Relaxed surfaces of YFe5Al7 (Imm2)

Miller indices refer to the conventional cell with roughly a = 5.0 Å, b = 8.6 Å, c = 8.6 Å. A slab's termination, or an adsorbate's site, needn't be the most stable one. Unless it was free, the lattice is the bulk crystal's, which may come from another functional.

A (010) slab (14 Al, 10 Fe and 2 Y atoms, net moment 22.4 μB), relaxed in r2SCAN with the first 13 atoms held:
26
Lattice="4.9867 0 0 0 8.7006 0 0 0 22.6373" pbc="T T F"
Al 0 8.608 6.406
Al 0 4.311 6.835
Fe 1.199 2.08 7.282
Fe 3.788 2.08 7.282
Fe 1.197 6.497 7.288
Fe 3.789 6.497 7.288
Al 2.493 8.658 7.383
Al 2.493 4.266 7.852
Fe 2.493 2.013 9.39
Al 0 2.913 9.39
Al 0 5.695 9.39
Al 2.493 6.687 9.39
Y 0 8.697 9.39
Al 2.493 4.249 10.719
Al 2.493 0.007 11.207
Fe 1.241 2.139 11.558
Fe 3.746 2.139 11.558
Fe 1.24 6.484 11.558
Fe 3.747 6.484 11.558
Al 0 4.322 11.902
Al 0 8.659 12.47
Fe 0 6.322 13.582
Al 2.493 1.301 13.684
Y 2.493 4.349 13.74
Al 2.493 7.35 13.66
Al 0 2.439 13.827

A (010) slab (14 Al, 10 Fe and 2 Y atoms, net moment 22.4 μB), relaxed in r2SCAN with the first 13 atoms held:
26
Lattice="4.9867 0 0 0 8.7006 0 0 0 22.6373" pbc="T T F"
Al 0 2.44 6.315
Al 2.493 1.299 6.443
Y 2.493 4.347 6.382
Fe 0 6.323 6.546
Al 2.493 7.345 6.464
Al 0 8.653 7.663
Al 0 4.342 8.238
Fe 1.247 2.125 8.576
Fe 3.739 2.125 8.576
Fe 1.246 6.476 8.572
Fe 3.741 6.476 8.572
Al 2.493 8.693 8.91
Al 2.493 4.255 9.39
Al 0 2.926 10.706
Al 0 5.659 10.734
Al 2.493 6.696 10.749
Y 0 8.677 10.735
Fe 2.493 2.018 10.767
Al 2.493 4.27 12.28
Al 2.493 8.66 12.744
Fe 1.193 2.082 12.848
Fe 3.793 2.082 12.848
Fe 1.196 6.496 12.842
Fe 3.791 6.496 12.842
Al 0 4.311 13.293
Al 0 8.608 13.721

A (010) slab with H added as an adsorbate (28 Al, 20 Fe, 1 H and 4 Y atoms, net moment 43.9 μB), relaxed in r2SCAN with the first 26 atoms held:
53
Lattice="-9.9733 0 0 -4.9867 -8.7006 0 0 0 22.6373" pbc="T T F"
Al -9.973 -0.093 6.406
Al -4.987 -0.093 6.406
Al -9.973 -4.389 6.835
Al -4.987 -4.389 6.835
Fe -13.761 -6.62 7.282
Fe -11.172 -6.62 7.282
Fe -8.774 -6.62 7.282
Fe -6.186 -6.62 7.282
Fe -11.171 -2.204 7.288
Fe -8.776 -2.204 7.288
Fe -6.184 -2.204 7.288
Fe -3.789 -2.204 7.288
Al -7.48 -0.043 7.383
Al -2.493 -0.043 7.383
Al -12.467 -4.434 7.852
Al -7.48 -4.434 7.852
Fe -12.467 -6.687 9.39
Fe -7.48 -6.687 9.39
Al -9.973 -5.787 9.39
Al -4.987 -5.787 9.39
Al -9.973 -3.006 9.39
Al -4.987 -3.006 9.39
Al -7.48 -2.013 9.39
Al -2.493 -2.013 9.39
Y -9.973 -0.004 9.39
Y -4.987 -0.004 9.39
Al -12.473 -4.454 10.723
Al -7.489 -4.452 10.726
Al -12.477 -8.689 11.19
Al -7.478 -8.697 11.2
Fe -8.743 -2.213 11.522
Fe -13.726 -6.561 11.561
Fe -11.222 -6.569 11.561
Fe -8.734 -6.56 11.553
Fe -6.23 -6.564 11.555
Fe -11.193 -2.221 11.555
Fe -6.249 -2.217 11.584
Fe -3.735 -2.22 11.558
Al -9.98 -4.378 11.904
Al -4.996 -4.37 11.911
Al -9.976 -0.052 12.463
Al -4.97 -0.037 12.452
Fe -9.991 -2.398 13.62
Fe -4.995 -2.351 13.565
Al -7.509 -1.338 13.644
Al -12.486 -7.403 13.701
Al -7.486 -7.398 13.678
Y -2.493 -4.338 13.745
Al -2.467 -1.36 13.657
Al -9.984 -6.268 13.82
Al -4.998 -6.257 13.826
Y -7.532 -4.329 13.756
H -8.595 -2.501 14.663

A (010) slab with H added as an adsorbate (28 Al, 20 Fe, 1 H and 4 Y atoms, net moment 44.1 μB), relaxed in r2SCAN with the first 26 atoms held:
53
Lattice="-9.9733 0 0 -4.9867 -8.7006 0 0 0 22.6373" pbc="T T F"
Al -9.973 -6.261 6.315
Al -4.987 -6.261 6.315
Al -12.467 -7.401 6.443
Al -7.48 -7.401 6.443
Y -12.467 -4.354 6.382
Y -7.48 -4.354 6.382
Fe -9.973 -2.377 6.546
Fe -4.987 -2.377 6.546
Al -7.48 -1.356 6.464
Al -2.493 -1.356 6.464
Al -9.973 -0.048 7.663
Al -4.987 -0.048 7.663
Al -9.973 -4.358 8.238
Al -4.987 -4.358 8.238
Fe -13.713 -6.575 8.576
Fe -11.221 -6.575 8.576
Fe -8.726 -6.575 8.576
Fe -6.234 -6.575 8.576
Fe -11.219 -2.225 8.572
Fe -8.727 -2.225 8.572
Fe -6.233 -2.225 8.572
Fe -3.741 -2.225 8.572
Al -7.48 -0.008 8.91
Al -2.493 -0.008 8.91
Al -12.467 -4.446 9.39
Al -7.48 -4.446 9.39
Al -9.972 -5.78 10.7
Al -4.988 -5.78 10.7
Al -9.987 -3.032 10.741
Al -4.973 -3.032 10.741
Al -7.48 -2.009 10.75
Al -2.493 -1.997 10.739
Y -9.973 -0.025 10.727
Y -4.987 -0.025 10.727
Fe -12.467 -6.683 10.763
Fe -7.48 -6.681 10.766
Al -12.467 -4.431 12.288
Al -7.48 -4.426 12.295
Al -7.48 -0.043 12.736
Al -2.493 -0.029 12.701
Fe -11.167 -6.609 12.847
Fe -8.783 -6.615 12.846
Fe -6.177 -6.615 12.846
Fe -3.793 -6.609 12.847
Fe -8.784 -2.206 12.84
Fe -6.176 -2.206 12.84
Fe -11.21 -2.21 12.856
Fe -3.75 -2.21 12.855
Al -9.98 -4.382 13.304
Al -4.98 -4.382 13.304
Al -9.976 -0.107 13.705
Al -4.984 -0.107 13.705
H -2.494 -2.457 13.947

A (010) slab with H added as an adsorbate (28 Al, 20 Fe, 1 H and 4 Y atoms, net moment 44.1 μB), relaxed in r2SCAN with the first 26 atoms held:
53
Lattice="-9.9733 0 0 -4.9867 -8.7006 0 0 0 22.6373" pbc="T T F"
Al -9.973 -0.093 6.406
Al -4.987 -0.093 6.406
Al -9.973 -4.389 6.835
Al -4.987 -4.389 6.835
Fe -13.761 -6.62 7.282
Fe -11.172 -6.62 7.282
Fe -8.774 -6.62 7.282
Fe -6.186 -6.62 7.282
Fe -11.171 -2.204 7.288
Fe -8.776 -2.204 7.288
Fe -6.184 -2.204 7.288
Fe -3.789 -2.204 7.288
Al -7.48 -0.043 7.383
Al -2.493 -0.043 7.383
Al -12.467 -4.434 7.852
Al -7.48 -4.434 7.852
Fe -12.467 -6.687 9.39
Fe -7.48 -6.687 9.39
Al -9.973 -5.787 9.39
Al -4.987 -5.787 9.39
Al -9.973 -3.006 9.39
Al -4.987 -3.006 9.39
Al -7.48 -2.013 9.39
Al -2.493 -2.013 9.39
Y -9.973 -0.004 9.39
Y -4.987 -0.004 9.39
Al -12.441 -4.451 10.73
Al -7.506 -4.451 10.73
Al -12.464 -8.695 11.199
Al -7.483 -8.695 11.199
Fe -6.232 -2.231 11.549
Fe -3.742 -2.231 11.549
Fe -13.718 -6.563 11.563
Fe -11.21 -6.567 11.565
Fe -8.737 -6.567 11.564
Fe -6.229 -6.563 11.562
Fe -11.214 -2.222 11.563
Fe -8.733 -2.222 11.563
Al -4.987 -4.384 11.811
Al -9.973 -4.379 11.935
Al -9.973 -0.082 12.448
Al -4.986 -0.061 12.485
Fe -9.974 -2.397 13.599
Fe -4.988 -2.425 13.569
Al -7.465 -1.351 13.638
Al -2.509 -1.351 13.639
Al -12.443 -7.392 13.693
Al -7.505 -7.392 13.692
Al -4.987 -6.407 13.8
Al -9.974 -6.232 13.845
Y -7.357 -4.335 13.78
Y -2.616 -4.335 13.78
H -4.987 -3.854 14.502
